Relaxed point defects in LaNiSi (P213)

Each is one defect in a periodic cell, named by the atoms that it adds and removes. Nearby atoms may have rearranged, and its site needn't be the most stable one. Unless it was free, the lattice is the bulk crystal's, which may come from another functional.

One La vacancy (La15Ni16Si16), relaxed in r2SCAN:
47
Lattice="6.2267 -6.2267 -6.2267 6.2267 6.2267 -6.2267 6.2267 6.2267 6.2267" pbc="T T T"
La 8.665 -0.698 -8.652
Si 11.87 0.641 -8.741
Ni 13.479 2.148 -8.286
La 10.028 2.438 -6.925
Si 6.868 -2.514 -6.81
Si 12.996 3.725 -6.78
Si 9.952 -0.553 -5.684
Si 16.089 5.665 -5.673
Si 9.939 5.644 -5.585
La 6.944 0.703 -5.483
Ni 8.375 -2.059 -5.201
Ni 8.364 4.068 -5.234
Ni 14.536 4.119 -5.219
Ni 10.345 1.007 -4.144
Ni 16.521 7.219 -4.089
Ni 10.394 7.253 -4.078
La 5.546 -2.527 -3.867
La 5.527 3.946 -3.9
La 11.755 3.802 -3.789
Si 8.775 2.525 -3.648
Si 5.622 0.546 -2.558
Si 11.892 0.554 -2.591
La 8.587 5.546 -2.527
Si 11.9 6.769 -2.501
La 8.622 -0.711 -2.376
La 2.327 -0.7 -2.281
Ni 13.446 2.137 -2.159
Ni 7.205 2.075 -2.116
Ni 13.461 8.31 -2.108
Ni 5.183 -0.997 -0.997
Ni 5.23 5.23 -1.044
Ni 11.457 5.183 -0.997
La 10.172 2.327 -0.7
La 3.7 2.36 -0.681
La 10.078 8.622 -0.711
Si 6.773 3.669 -0.605
Si 13.007 9.862 -0.562
Si 9.896 5.622 0.546
La 6.929 0.743 0.718
La 6.97 6.944 0.703
Ni 8.302 4.111 0.979
Ni 10.338 7.205 2.075
La 5.516 3.851 2.395
Si 2.539 2.539 2.539
Si 8.752 2.578 2.549
Si 8.805 8.775 2.525
Ni 5.26 5.26 5.26

One Ni vacancy (La16Ni15Si16), relaxed in r2SCAN:
47
Lattice="6.2267 -6.2267 -6.2267 6.2267 6.2267 -6.2267 6.2267 6.2267 6.2267" pbc="T T T"
Ni 10.378 0.993 -10.372
Si 11.888 0.572 -8.774
Ni 13.461 2.102 -8.331
Ni 11.448 -0.982 -7.222
Ni 11.458 5.221 -7.209
La 10.083 2.363 -6.936
Si 6.799 -2.547 -6.792
Si 13.016 3.661 -6.776
Si 9.888 -0.549 -5.664
Si 9.906 5.661 -5.655
Si 16.111 5.671 -5.673
La 6.973 0.752 -5.463
Ni 14.606 4.084 -5.25
Ni 8.329 -2.105 -5.219
Ni 8.308 4.151 -5.233
Ni 4.114 1.001 -4.097
Ni 10.31 0.977 -4.074
Ni 10.349 7.234 -4.124
La 11.744 3.856 -3.864
La 5.529 -2.397 -3.848
La 5.48 3.817 -3.796
Si 8.784 2.583 -3.687
Si 15.036 8.766 -3.669
Si 14.993 2.557 -3.644
Si 11.898 0.554 -2.569
Si 11.904 6.789 -2.566
Si 5.677 0.554 -2.537
La 2.431 -0.746 -2.409
La 8.606 5.529 -2.397
La 14.816 5.517 -2.371
La 8.592 -0.736 -2.334
Ni 7.228 2.13 -2.113
Ni 13.447 2.081 -2.076
Ni 13.43 8.38 -2.143
Ni 11.471 5.231 -1.006
La 3.83 2.379 -0.697
La 10.044 2.431 -0.746
La 10.12 8.592 -0.736
Si 13.007 9.884 -0.555
Si 6.78 3.689 -0.55
La 0.628 0.628 0.628
Si 9.916 5.677 0.554
La 6.979 0.764 0.746
La 6.99 6.973 0.752
Ni 8.356 4.114 1.001
La 5.49 3.893 2.365
Si 2.561 2.561 2.561

One Si vacancy (La16Ni16Si15), relaxed in r2SCAN:
47
Lattice="6.2267 -6.2267 -6.2267 6.2267 6.2267 -6.2267 6.2267 6.2267 6.2267" pbc="T T T"
Ni 10.385 0.992 -10.288
Si 12.057 0.691 -8.754
Ni 13.903 2.217 -8.838
Ni 11.448 -0.911 -7.219
Ni 11.461 5.221 -7.138
Si 13.04 3.531 -6.976
La 9.969 2.296 -6.9
Si 6.791 3.65 -6.778
Si 6.917 -2.527 -6.624
Si 16.103 5.675 -5.663
Si 9.757 -0.749 -5.64
La 6.915 0.696 -5.491
Si 9.926 5.83 -5.536
Ni 14.525 4.071 -5.301
Ni 8.392 4.158 -5.234
Ni 8.444 -2.611 -4.777
Ni 10.298 0.925 -4.155
Ni 4.124 0.999 -4.1
Ni 9.842 7.676 -4.01
La 11.78 3.742 -3.931
La 5.502 -2.402 -3.754
La 5.504 3.861 -3.816
Si 8.79 2.55 -3.683
Si 14.997 2.564 -3.677
Si 15.003 8.771 -3.663
Si 11.704 6.814 -2.696
Si 11.902 0.564 -2.577
Si 5.656 0.555 -2.502
La 14.749 5.553 -2.484
La 2.41 -0.723 -2.366
La 8.636 -0.734 -2.415
La 8.7 5.502 -2.402
Ni 13.379 8.298 -2.155
Ni 7.226 2.127 -2.103
Ni 13.446 2.165 -2.068
Ni 11.542 5.234 -1.005
La 10.087 2.41 -0.723
La 3.825 2.473 -0.725
La 10.039 8.636 -0.734
Si 6.781 3.725 -0.57
Si 9.952 5.656 0.555
La 0.697 0.697 0.697
La 6.922 0.735 0.689
La 6.962 6.915 0.696
Ni 8.353 4.124 0.999
La 5.493 3.812 2.409
Ni 5.208 5.208 5.208
